Relaxed structures from a DFT study of an N vacancy near the interface of Si3N4 on the polar faces of Al0.25Ga0.75N

They can include metastable forms and reference structures, such as a clean host or a free molecule. Learned potentials proposed many of the starting structures, and made any amorphous part.

A periodic cell (Al20Ga55H21N145Si50, charge +3), relaxed in r2SCAN:
291
Lattice="11.4786 0 0 -0.4415 11.4701 0 -0.3003 -0.2072 23.7841" pbc="T T T"
H 7.304 10.281 -0.001
N 10.239 1.231 0.427
N 0.093 6.622 0.538
N 9.224 4.377 0.595
N 6.136 5.017 0.748
N 7.018 1.968 0.756
N 3.872 2.704 0.84
N 2.161 8.89 0.83
N 10.597 9.684 0.797
N 4.328 11.075 0.761
N 0.796 3.518 0.919
N 3.134 5.791 0.932
N 8.345 7.363 0.902
N 5.279 8.039 0.894
N 1.67 0.414 0.966
N 7.5 10.413 0.981
Ga 8.759 2.493 1.234
Ga 10.174 7.863 1.329
Al 9.276 10.962 1.296
Ga 6.566 0.262 1.413
Al 0.427 1.668 1.389
Ga 5.73 3.182 1.399
Ga 10.972 4.89 1.403
Ga 7.881 5.561 1.423
Al 4.812 6.27 1.441
Ga 1.83 7.051 1.389
Al 0.872 10.166 1.413
Ga 3.409 0.887 1.453
Ga 2.655 4.085 1.509
Ga 7.023 8.623 1.538
Ga 3.938 9.326 1.492
N 8.822 2.514 3.228
N 9.259 10.94 3.209
N 0.388 1.745 3.281
N 5.696 3.315 3.347
N 10.988 4.845 3.304
N 7.862 5.539 3.34
N 10.138 7.842 3.279
N 0.893 10.076 3.315
N 6.557 0.204 3.355
N 3.518 0.951 3.387
N 2.615 4.059 3.426
N 4.851 6.323 3.356
N 1.774 7.105 3.367
N 6.98 8.608 3.44
N 3.929 9.318 3.412
Ga 1.716 0.437 3.941
Ga 10.12 1.236 3.944
Ga 7.029 2.007 3.931
Ga 10.575 9.651 3.925
Ga 3.942 2.747 4.003
Ga 0.831 3.517 3.972
Ga 9.229 4.282 3.953
Al 6.122 5.053 3.965
Al 3.078 5.832 3.953
Ga -0.004 6.609 3.992
Ga 8.365 7.338 3.968
Al 5.247 8.077 4.009
Al 2.171 8.856 3.998
Ga 7.485 10.43 3.961
Ga 4.378 11.138 4.035
N 6.134 5.045 5.85
N 1.72 0.461 5.901
N 10.121 1.229 5.89
N 7.014 1.959 5.896
N 3.923 2.751 5.937
N 0.802 3.545 5.92
N 9.277 4.299 5.896
N 3.026 5.846 5.862
N -0.003 6.559 5.937
N 8.363 7.358 5.901
N 5.217 8.128 5.887
N 2.189 8.853 5.896
N 10.563 9.654 5.873
N 7.449 10.456 5.91
N 4.395 11.13 5.983
Al 6.574 0.213 6.527
Ga 8.786 2.5 6.513
Ga 5.699 3.263 6.534
Ga 2.595 4.053 6.53
Al 11.007 4.804 6.521
Ga 7.9 5.56 6.495
Ga 4.805 6.322 6.521
Al 1.746 7.098 6.498
Ga 10.138 7.875 6.524
Ga 7.003 8.642 6.496
Al 3.92 9.364 6.523
Ga 9.236 10.916 6.537
Ga 3.481 0.964 6.568
Ga 0.409 1.739 6.56
Ga 0.856 10.144 6.553
N 6.557 0.219 8.433
N 11.013 4.795 8.418
N 7.848 5.56 8.432
N 1.747 7.099 8.388
N 6.966 8.628 8.442
N 3.944 9.332 8.417
N 3.445 1.008 8.535
N 0.439 1.705 8.533
N 8.777 2.506 8.456
N 5.652 3.29 8.495
N 2.632 4.011 8.494
N 4.848 6.319 8.48
N 10.129 7.915 8.467
N 0.868 10.198 8.529
N 9.234 10.918 8.489
Ga 9.219 4.317 9.02
Al 6.128 5.039 9.047
Ga -0.02 6.608 9.022
Ga 8.338 7.368 9.007
Al 5.246 8.093 9.027
Ga 10.108 1.238 9.102
Ga 6.999 2.001 9.086
Al 3.921 2.764 9.102
Ga 0.859 3.521 9.129
Ga 3.043 5.821 9.088
Ga 2.173 8.861 9.11
Ga 7.449 10.409 9.068
Ga 4.331 11.137 9.052
Al 1.74 0.461 9.169
Ga 10.578 9.695 9.18
N 9.208 4.322 10.949
N 6.144 5.014 10.948
N 8.365 7.397 10.922
N 5.229 8.088 10.922
N 3.921 2.777 11.021
N -0.002 6.65 10.95
N 7.445 10.415 11.034
N 4.274 11.055 11.005
N 1.716 0.47 11.117
N 10.085 1.302 11.051
N 7.046 1.985 11.067
N 0.832 3.504 11.141
N 2.985 5.848 11.052
N 2.192 8.811 11.085
N 10.574 9.761 11.211
Ga 10.978 4.877 11.514
Ga 6.483 0.167 11.564
Al 8.797 2.584 11.559
Ga 5.695 3.249 11.633
Ga 7.879 5.637 11.553
Ga 4.804 6.277 11.557
Ga 10.119 7.909 11.6
Ga 7.002 8.607 11.555
Al 3.942 9.27 11.593
Ga 3.511 0.979 11.682
Al 0.362 1.717 11.656
Al 1.68 7.077 11.668
Ga 9.143 11.031 11.733
Ga 2.614 4.067 11.764
Ga 0.953 10.126 11.851
H 0.229 1.512 13.237
H 3.906 1.201 13.324
N 6.07 -0.022 13.397
N 8.926 2.953 13.367
N 10.785 5.212 13.45
N 8.072 5.801 13.482
N 5.014 6.11 13.484
N 10.007 7.81 13.509
N 6.987 8.306 13.457
N 1.405 7.148 13.555
N 4.063 8.697 13.554
N 5.558 3.17 13.75
N 2.954 4.297 13.684
N 8.994 0 13.788
N 1.568 9.835 13.816
H -0.04 4.524 13.853
Si 9.132 4.572 13.903
H 4.268 9.637 13.937
H 6.532 3.389 13.99
Si 8.401 7.439 14.012
Si 5.499 7.642 14.044
Si -0.202 6.828 14.139
H 0.427 2.635 14.266
Si 4.568 4.658 14.258
Si 2.387 8.358 14.297
H 9.289 10.973 14.335
Si 5.502 1.331 14.369
Si 8.795 1.718 14.529
Si 6.93 11.187 14.463
N 0.512 3.382 14.975
N 7.196 1.388 15.081
Si 2.112 3.925 15.127
Si 0.879 10.602 15.111
N 1.482 0.81 15.374
N 9.16 4.323 15.572
N 10.654 10.62 15.551
N 10.044 1.818 15.742
N 3.273 2.769 15.742
N 8.483 7.882 15.724
N 4.609 0.489 15.773
N 5.703 7.674 15.757
N 6.567 10.202 15.782
N -0.369 6.776 15.911
Si 10.565 3.435 15.97
N 4.645 4.84 16.008
N 2.803 8.061 15.992
Si -0.154 0.794 16.123
Si 2.952 1.192 16.172
H 9.039 5.14 16.155
N 1.892 5.258 16.243
Si 7.049 8.621 16.288
Si 4.371 7.959 16.719
Si 9.824 7.592 16.764
N 1.303 10.062 16.758
Si 5.264 10.905 16.764
H 6.284 2.123 16.901
Si 4.394 3.372 16.912
Si 3.369 5.445 17.079
Si 0.446 5.673 17.054
Si -0.352 10.203 17.172
N 10.971 4.144 17.45
N 4.233 9.606 17.356
Si 2.497 9.168 17.468
N 5.539 2.332 17.575
H 6.786 6.3 17.606
N 2.489 1.424 17.821
N 10.395 8.873 17.83
N -0.166 0.33 17.857
N 4.016 6.761 17.929
N 6.867 0.178 18.019
N 9.42 6.43 17.952
N 7.129 8.834 17.992
N 3.311 4.062 18.123
H 1.914 0.675 18.186
Si 7.874 6.059 18.559
N 0.693 6.427 18.634
Si 9.695 3.834 18.673
Si 7.413 10.417 18.712
H 8.506 1.942 18.774
Si 2.416 2.797 18.864
N 8.016 4.382 18.885
Si 5.889 1.293 18.987
N 9.48 2.146 18.984
N 2.081 8.801 19.16
Si 10.354 0.677 19.279
Si 10.557 6.428 19.279
N 9.023 10.644 19.354
Si 10.167 9.259 19.523
Si 6.572 8.208 19.552
Si 4.232 6.532 19.672
N 4.943 0.023 19.778
N 0.907 2.814 19.847
Si 1.817 7.13 19.843
N 10.363 4.837 19.913
N 5.275 5.023 20.014
N 3.514 2.427 20.117
N 7.517 6.885 20.067
N 4.957 8.072 20.06
N 6.666 9.849 20.148
N 6.194 2.577 20.158
Si 6.938 4.138 20.19
N 9.958 7.727 20.2
N 2.143 0.252 20.374
Si 1.752 10 20.432
N 0.014 9.806 20.514
Si 3.733 0.81 20.642
Si 4.706 3.486 20.582
Si 4.813 9.807 20.637
Si -0.052 3.919 20.764
N 10.965 0.805 21.047
Si 1.101 1.443 20.985
H -0.366 10.586 21.062
Si 8.711 7.397 21.318
H 0.38 8.155 21.338
N 0.841 7.24 21.415
N 3.176 9.851 21.513
Si 7.272 10.137 21.754
N 7.355 4.355 21.93
N 8.353 0.323 22.013
N 0.649 4.743 22.119
N 8.216 8.781 22.134
N 10.264 3.051 22.185
N 9.565 6.081 22.243
N 5.555 10.188 22.238
N 4.094 0.943 22.314
N 4.487 3.691 22.279
H 7.571 0.837 22.439
Si 9.829 1.195 22.36
N 1.686 2.228 22.44
H 5.5 6.159 22.396
Si -0.121 6.236 22.518
Si 8.948 4.474 22.631
Si 5.778 4.761 22.783
Si 4.066 10.826 22.797
Si 3.463 2.406 22.905
Si 0.498 3.312 23.03
H 1.94 8.655 23.594
H 10.254 9.447 23.556
H 7.983 7.315 23.677
H 5.007 7.896 23.657

A periodic cell (Al20Ga55H21N145Si50, charge +3), relaxed in r2SCAN:
291
Lattice="11.4786 0 0 -0.4415 11.4701 0 -0.3003 -0.2072 23.7841" pbc="T T T"
H 7.392 10.242 0.005
N 10.255 1.222 0.433
N 9.244 4.369 0.597
N 0.141 6.618 0.562
N 7.04 1.956 0.729
N 6.169 5.007 0.727
N 3.894 2.687 0.845
N 10.62 9.675 0.822
N 4.349 11.055 0.753
N 1.687 0.396 0.922
N 0.821 3.517 0.913
N 3.16 5.782 0.877
N 8.363 7.345 0.941
N 5.304 8.028 0.897
N 2.183 8.88 0.85
N 7.527 10.401 0.99
Ga 8.768 2.474 1.255
Al 9.297 10.957 1.33
Ga 6.586 0.255 1.409
Al 0.468 1.646 1.388
Ga 5.753 3.165 1.399
Ga 10.996 4.865 1.426
Ga 7.893 5.54 1.45
Al 4.821 6.254 1.434
Ga 1.889 7.036 1.422
Ga 10.197 7.86 1.369
Al 0.904 10.176 1.438
Ga 3.408 0.868 1.457
Ga 2.695 4.095 1.513
Ga 3.963 9.316 1.509
Ga 7.033 8.619 1.569
N 8.835 2.507 3.234
N 9.275 10.934 3.227
N 6.572 0.197 3.348
N 0.405 1.74 3.277
N 5.712 3.309 3.341
N 11.002 4.839 3.314
N 10.153 7.836 3.298
N 0.91 10.067 3.331
N 3.534 0.942 3.387
N 2.631 4.053 3.425
N 7.875 5.527 3.355
N 4.866 6.314 3.352
N 1.793 7.096 3.382
N 3.945 9.31 3.421
N 6.993 8.602 3.459
Ga 7.038 1.999 3.942
Ga 10.595 9.649 3.95
Ga 1.732 0.433 3.953
Ga 10.141 1.234 3.956
Ga 3.956 2.738 4.006
Ga 0.852 3.507 3.982
Ga 9.242 4.273 3.971
Al 6.13 5.045 3.976
Al 3.096 5.822 3.971
Ga 0.016 6.602 4.011
Ga 8.376 7.329 3.99
Al 5.258 8.065 4.024
Al 2.186 8.85 4.014
Ga 7.496 10.429 3.98
Ga 4.392 11.134 4.045
N 1.727 0.457 5.905
N 10.129 1.227 5.895
N 7.02 1.955 5.899
N 3.932 2.747 5.935
N 0.81 3.542 5.923
N 9.285 4.295 5.905
N 6.14 5.04 5.855
N 3.036 5.841 5.87
N 0.006 6.555 5.947
N 8.37 7.354 5.913
N 5.224 8.122 5.894
N 2.198 8.848 5.905
N 10.57 9.65 5.887
N 7.454 10.454 5.92
N 4.403 11.126 5.987
Al 6.578 0.211 6.54
Ga 8.791 2.495 6.524
Ga 5.703 3.26 6.545
Ga 2.604 4.047 6.541
Al 11.016 4.799 6.533
Ga 7.903 5.554 6.509
Ga 4.812 6.317 6.537
Al 1.756 7.094 6.512
Ga 10.145 7.871 6.542
Ga 7.007 8.639 6.511
Al 3.927 9.361 6.534
Ga 3.488 0.963 6.577
Ga 0.416 1.736 6.572
Ga 0.866 10.142 6.568
Ga 9.241 10.914 6.551
N 6.555 0.222 8.439
N 11.014 4.793 8.424
N 7.846 5.559 8.44
N 1.75 7.099 8.395
N 3.944 9.33 8.42
N 3.442 1.01 8.534
N 0.439 1.702 8.536
N 8.776 2.506 8.46
N 5.65 3.292 8.498
N 2.632 4.01 8.496
N 4.849 6.319 8.488
N 10.129 7.913 8.477
N 6.964 8.628 8.451
N 0.87 10.196 8.536
N 9.231 10.917 8.496
Ga 9.22 4.317 9.029
Ga -0.017 6.607 9.031
Ga 8.336 7.368 9.019
Al 5.241 8.093 9.041
Ga 10.107 1.238 9.109
Ga 6.996 2.006 9.096
Al 3.919 2.765 9.115
Ga 0.862 3.519 9.139
Al 6.125 5.04 9.062
Ga 3.043 5.817 9.104
Ga 2.176 8.86 9.123
Ga 7.444 10.412 9.08
Ga 4.324 11.138 9.059
Al 1.739 0.46 9.179
Ga 10.579 9.697 9.19
N 8.355 7.401 10.931
N 5.217 8.093 10.931
N 3.912 2.781 11.024
N 9.203 4.324 10.954
N 6.133 5.019 10.957
N -0.003 6.651 10.953
N 7.428 10.424 11.042
N 4.256 11.06 10.999
N 1.705 0.469 11.119
N 10.079 1.302 11.051
N 7.039 1.999 11.068
N 0.824 3.501 11.139
N 2.977 5.846 11.055
N 2.188 8.812 11.095
N 10.567 9.766 11.211
Ga 10.978 4.876 11.511
Ga 6.46 0.186 11.561
Al 8.791 2.584 11.561
Ga 5.679 3.258 11.65
Ga 7.869 5.636 11.564
Ga 4.79 6.28 11.578
Ga 10.116 7.911 11.596
Ga 6.987 8.612 11.561
Al 3.936 9.28 11.608
Ga 3.497 0.986 11.696
Al 0.354 1.717 11.66
Al 1.68 7.074 11.679
Ga 9.13 11.035 11.733
Ga 2.599 4.068 11.792
Ga 0.948 10.125 11.856
H 0.221 1.514 13.24
H 3.835 1.217 13.331
N 6.008 0.022 13.377
N 8.941 2.945 13.366
N 10.796 5.208 13.448
N 8.075 5.787 13.485
N 4.984 6.119 13.498
N 10.011 7.822 13.497
N 6.975 8.293 13.458
N 1.401 7.147 13.565
N 4.059 8.703 13.578
N 2.897 4.3 13.686
N 8.956 0.016 13.781
N 5.512 3.193 13.756
N 1.573 9.834 13.827
H -0.025 4.526 13.85
Si 9.142 4.567 13.88
H 6.478 3.422 14.016
Si 8.404 7.427 13.972
H 4.262 9.647 13.95
Si -0.207 6.835 14.111
Si 5.489 7.626 14.052
Si 4.492 4.679 14.25
H 0.426 2.623 14.265
Si 2.386 8.347 14.301
H 9.225 10.966 14.334
Si 5.459 1.363 14.372
Si 6.873 11.251 14.419
Si 8.762 1.728 14.537
N 0.508 3.357 14.992
N 7.165 1.428 15.084
Si 2.107 3.91 15.129
Si 0.862 10.593 15.103
N 1.452 0.795 15.391
N 9.188 4.314 15.552
N 10.633 10.591 15.564
N 8.476 7.927 15.673
N 6.49 10.239 15.704
N 4.562 0.476 15.777
N 10.016 1.792 15.768
N 3.255 2.752 15.76
N 5.719 7.676 15.782
N -0.41 6.775 15.902
Si 10.564 3.399 15.957
N 4.567 4.854 16.016
N 2.803 8.018 16.018
Si -0.171 0.771 16.124
H 9.158 5.171 16.08
Si 2.928 1.186 16.186
Si 7.053 8.706 16.189
N 1.833 5.246 16.297
H 7.051 5.58 16.634
Si 9.774 7.596 16.721
Si 4.376 7.917 16.735
Si 5.218 10.904 16.724
N 1.286 10.033 16.756
H 6.251 2.144 16.904
Si 4.36 3.366 16.911
Si 0.36 5.649 17.019
Si 3.315 5.423 17.121
Si -0.361 10.173 17.171
Si 2.526 9.168 17.387
N 4.25 9.573 17.389
N 10.931 4.12 17.459
N 5.536 2.387 17.6
N 2.468 1.392 17.843
N 9.262 6.397 17.849
N 10.374 8.836 17.843
N -0.164 0.292 17.869
Si 7.678 5.737 17.941
N 7.244 9.027 17.869
N 6.854 0.225 17.984
N 4.016 6.709 18.003
H 1.916 0.634 18.218
N 3.288 4.043 18.155
H 8.555 1.825 18.65
Si 9.661 3.739 18.64
N 7.981 4.246 18.748
N 0.436 6.43 18.66
Si 7.44 10.534 18.674
Si 2.416 2.77 18.867
Si 5.866 1.286 18.958
N 9.477 2.078 19.006
N 6.764 6.688 19.011
N 2.015 8.805 19.142
Si 10.23 6.332 19.24
Si 10.405 0.663 19.305
Si 6.56 8.333 19.272
Si 5.083 6.444 19.386
N 9.03 10.675 19.388
Si 10.057 9.258 19.487
N 4.916 -0.028 19.747
Si 1.239 7.426 19.727
N 0.881 2.804 19.861
N 10.217 4.77 19.937
N 5.369 4.842 20.002
N 5.023 8.091 20.044
N 3.519 2.381 20.123
Si 6.992 4.005 20.133
N 9.624 7.696 20.134
N 6.724 9.867 20.098
N 6.243 2.45 20.216
N 2.111 0.238 20.395
N -0.045 9.73 20.501
Si 1.728 10.018 20.46
Si 3.728 0.764 20.634
Si 4.761 3.364 20.612
Si 4.798 9.774 20.606
Si -0.111 3.896 20.759
Si 1.103 1.449 21.015
N 10.983 0.776 21.088
H -0.433 10.498 21.075
N 0.756 7.278 21.413
N 3.151 9.826 21.507
H 0.507 8.25 21.619
Si 8.949 7.529 21.653
Si 7.224 10.19 21.723
N 7.421 4.361 21.87
N 8.351 0.325 22.034
N 0.646 4.743 22.08
N 10.282 3.051 22.184
N 8.163 8.821 22.224
N 5.54 10.173 22.196
N 4.093 0.914 22.304
N 4.536 3.646 22.288
H 5.537 6.124 22.344
N 9.625 6.097 22.319
Si 9.84 1.175 22.39
N 1.721 2.244 22.437
H 7.585 0.843 22.489
Si 8.972 4.43 22.643
Si -0.072 6.198 22.588
Si 5.812 4.734 22.765
Si 4.06 10.807 22.796
Si 3.49 2.382 22.918
Si 0.542 3.317 23.03
H 1.985 8.663 23.617
H 10.32 9.483 23.584
H 7.928 7.266 23.727
H 5.031 7.892 23.661

A periodic cell (Al20Ga55H21N145Si50, charge +2, net moment 1 μB), relaxed in r2SCAN:
291
Lattice="11.4786 0 0 -0.4415 11.4701 0 -0.3003 -0.2072 23.7841" pbc="T T T"
H 7.388 10.237 0.005
N 10.251 1.223 0.435
N 9.239 4.367 0.602
N 0.127 6.611 0.576
N 7.036 1.955 0.738
N 6.163 5.005 0.728
N 3.888 2.685 0.844
N 2.175 8.876 0.849
N 10.615 9.672 0.822
N 4.343 11.052 0.753
N 1.68 0.394 0.934
N 0.815 3.512 0.917
N 3.154 5.78 0.892
N 8.357 7.344 0.946
N 5.299 8.026 0.897
N 7.521 10.399 0.991
Ga 8.768 2.475 1.247
Al 9.293 10.956 1.321
Ga 6.578 0.251 1.401
Al 0.461 1.647 1.386
Ga 5.746 3.165 1.392
Ga 10.993 4.869 1.422
Ga 7.889 5.536 1.446
Al 4.817 6.251 1.432
Ga 1.874 7.032 1.417
Ga 10.196 7.852 1.364
Al 0.897 10.171 1.435
Ga 3.405 0.865 1.451
Ga 2.684 4.088 1.509
Ga 3.954 9.312 1.5
Ga 7.028 8.617 1.565
N 8.831 2.505 3.234
N 9.271 10.932 3.224
N 6.567 0.194 3.346
N 0.399 1.738 3.279
N 5.707 3.307 3.34
N 10.998 4.835 3.316
N 10.148 7.833 3.299
N 0.905 10.063 3.332
N 3.53 0.939 3.385
N 2.627 4.049 3.426
N 7.871 5.525 3.355
N 4.864 6.312 3.353
N 1.788 7.094 3.384
N 3.94 9.307 3.417
N 6.989 8.6 3.458
Ga 1.728 0.43 3.946
Ga 7.034 1.997 3.934
Ga 10.59 9.645 3.945
Ga 10.136 1.232 3.952
Ga 3.952 2.735 4.002
Ga 0.847 3.505 3.979
Ga 9.239 4.27 3.968
Al 6.127 5.042 3.973
Al 3.092 5.819 3.963
Ga 0.012 6.598 4.008
Ga 8.372 7.327 3.985
Al 5.254 8.063 4.019
Al 2.182 8.846 4.011
Ga 7.492 10.427 3.974
Ga 4.388 11.13 4.039
N 1.725 0.454 5.902
N 10.125 1.223 5.894
N 7.017 1.952 5.895
N 3.929 2.744 5.933
N 0.807 3.539 5.922
N 9.282 4.292 5.904
N 6.137 5.037 5.853
N 3.033 5.838 5.867
N 0.003 6.552 5.946
N 8.366 7.351 5.912
N 5.221 8.12 5.892
N 2.195 8.846 5.904
N 10.566 9.648 5.885
N 7.451 10.451 5.917
N 4.4 11.122 5.983
Al 6.575 0.209 6.537
Ga 8.788 2.492 6.521
Ga 5.7 3.256 6.542
Ga 2.602 4.044 6.538
Al 11.013 4.796 6.531
Ga 7.9 5.552 6.506
Ga 4.809 6.314 6.534
Al 1.754 7.091 6.508
Ga 10.143 7.869 6.539
Ga 7.004 8.638 6.508
Al 3.924 9.358 6.532
Ga 9.238 10.911 6.549
Ga 3.485 0.959 6.574
Ga 0.414 1.733 6.568
Ga 0.862 10.139 6.564
N 6.553 0.22 8.436
N 11.013 4.79 8.421
N 7.844 5.556 8.437
N 1.749 7.096 8.392
N 6.962 8.626 8.449
N 3.942 9.328 8.418
N 3.441 1.006 8.531
N 0.437 1.7 8.532
N 8.775 2.503 8.456
N 5.648 3.289 8.495
N 2.631 4.007 8.493
N 4.847 6.316 8.485
N 10.127 7.911 8.475
N 0.868 10.192 8.531
N 9.229 10.914 8.494
Ga 9.219 4.314 9.028
Ga -0.017 6.604 9.03
Ga 8.335 7.365 9.017
Al 5.239 8.091 9.04
Ga 10.106 1.236 9.108
Ga 6.994 2.004 9.094
Al 3.917 2.761 9.115
Ga 0.861 3.516 9.139
Al 6.124 5.036 9.061
Ga 3.041 5.815 9.104
Ga 2.174 8.857 9.123
Ga 7.442 10.41 9.082
Ga 4.322 11.135 9.062
Al 1.737 0.456 9.177
Ga 10.578 9.694 9.191
N 9.204 4.323 10.95
N 8.355 7.397 10.926
N 5.216 8.091 10.928
N 10.077 1.3 11.048
N 3.91 2.777 11.019
N 6.134 5.015 10.956
N -0.002 6.649 10.95
N 7.427 10.424 11.043
N 4.256 11.056 10.999
N 1.7 0.463 11.108
N 7.039 1.998 11.064
N 0.825 3.497 11.137
N 2.977 5.844 11.053
N 2.188 8.809 11.092
N 10.566 9.763 11.21
Ga 10.979 4.874 11.515
Ga 6.457 0.187 11.566
Al 8.792 2.583 11.56
Ga 5.675 3.252 11.648
Ga 7.869 5.634 11.567
Ga 4.79 6.278 11.579
Ga 10.116 7.907 11.598
Ga 6.987 8.609 11.559
Al 3.935 9.277 11.611
Ga 3.487 0.981 11.71
Al 0.356 1.711 11.658
Al 1.68 7.074 11.684
Ga 9.131 11.033 11.738
Ga 2.602 4.065 11.796
Ga 0.949 10.123 11.865
H 0.225 1.504 13.235
H 3.768 1.19 13.313
N 6.02 0.048 13.385
N 8.946 2.946 13.363
N 10.799 5.207 13.445
N 8.078 5.785 13.484
N 4.992 6.118 13.494
N 10.012 7.819 13.493
N 6.979 8.291 13.45
N 1.401 7.149 13.563
N 4.061 8.704 13.573
N 2.904 4.303 13.685
N 8.97 0.016 13.78
N 5.519 3.188 13.757
N 1.575 9.834 13.824
H -0.023 4.526 13.856
Si 9.148 4.568 13.885
H 6.486 3.428 14.005
Si 8.407 7.427 13.978
H 4.26 9.645 13.954
Si -0.206 6.835 14.12
Si 5.493 7.629 14.051
H 0.438 2.625 14.276
Si 4.497 4.681 14.253
Si 2.386 8.347 14.314
H 9.241 10.969 14.337
Si 5.503 1.378 14.408
Si 6.888 11.252 14.425
Si 8.785 1.732 14.54
N 0.515 3.367 14.99
N 7.193 1.433 15.098
Si 2.114 3.921 15.135
Si 0.876 10.595 15.109
N 1.467 0.799 15.387
N 9.193 4.311 15.553
N 10.646 10.599 15.56
N 8.479 7.925 15.674
N 6.503 10.242 15.705
N 4.582 0.492 15.777
N 10.037 1.798 15.762
N 3.264 2.758 15.757
N 5.72 7.687 15.772
N -0.408 6.773 15.895
Si 10.576 3.408 15.968
N 4.579 4.854 16.011
N 2.802 8.021 16.021
Si -0.155 0.773 16.128
H 9.143 5.161 16.092
Si 2.938 1.193 16.185
Si 7.058 8.704 16.195
N 1.845 5.251 16.295
H 7.065 5.601 16.675
Si 9.782 7.594 16.728
Si 4.375 7.936 16.726
Si 5.224 10.903 16.731
N 1.297 10.031 16.751
H 6.27 2.156 16.923
Si 4.369 3.371 16.913
Si 0.381 5.674 17.046
Si 3.328 5.434 17.119
Si -0.35 10.172 17.171
Si 2.511 9.158 17.445
N 4.25 9.583 17.38
N 10.942 4.126 17.462
N 5.544 2.393 17.607
N 2.479 1.4 17.841
N 10.359 8.851 17.833
N -0.154 0.299 17.866
N 9.28 6.405 17.865
N 7.236 9.025 17.872
N 6.856 0.225 17.987
Si 7.699 5.758 17.98
N 4.049 6.719 17.98
H 1.947 0.634 18.228
N 3.302 4.048 18.151
N 0.464 6.471 18.63
H 8.563 1.855 18.659
Si 9.684 3.766 18.657
Si 7.445 10.533 18.676
N 7.997 4.257 18.771
Si 2.427 2.778 18.868
Si 5.867 1.284 18.966
N 9.491 2.096 19.005
N 6.765 6.689 19.049
N 2.016 8.798 19.146
Si 10.311 6.377 19.238
Si 10.405 0.67 19.297
Si 6.559 8.335 19.283
Si 5.065 6.45 19.399
N 9.033 10.682 19.379
Si 10.072 9.258 19.488
N 4.917 -0.027 19.75
Si 1.579 7.183 19.783
N 0.899 2.816 19.863
N 10.252 4.801 19.941
N 5.367 4.841 20.008
N 5.019 8.1 20.045
N 3.522 2.372 20.125
Si 6.992 4.01 20.139
N 9.619 7.707 20.13
N 6.728 9.871 20.1
N 6.247 2.45 20.221
N 2.101 0.218 20.394
Si 1.706 9.972 20.437
N -0.067 9.739 20.519
Si 3.715 0.746 20.634
Si 4.76 3.36 20.614
Si 4.784 9.774 20.608
Si -0.072 3.931 20.754
Si 1.106 1.446 21.007
N 10.978 0.795 21.081
H -0.436 10.532 21.061
N 0.694 7.289 21.417
H 0.268 8.225 21.411
N 3.149 9.829 21.508
Si 8.948 7.531 21.644
Si 7.222 10.186 21.724
N 7.417 4.358 21.881
N 8.351 0.325 22.036
N 0.652 4.753 22.105
N 10.28 3.06 22.193
N 8.153 8.815 22.232
N 5.539 10.175 22.199
N 4.082 0.91 22.306
N 4.535 3.64 22.292
N 9.611 6.103 22.336
Si 9.838 1.186 22.38
N 1.712 2.243 22.44
H 5.531 6.123 22.35
H 7.581 0.845 22.48
Si 8.975 4.441 22.642
Si -0.066 6.232 22.576
Si 5.811 4.732 22.761
Si 4.049 10.799 22.789
Si 3.481 2.379 22.912
Si 0.529 3.319 23.029
H 1.953 8.649 23.613
H 10.325 9.473 23.584
H 7.933 7.265 23.73
H 5.026 7.889 23.661
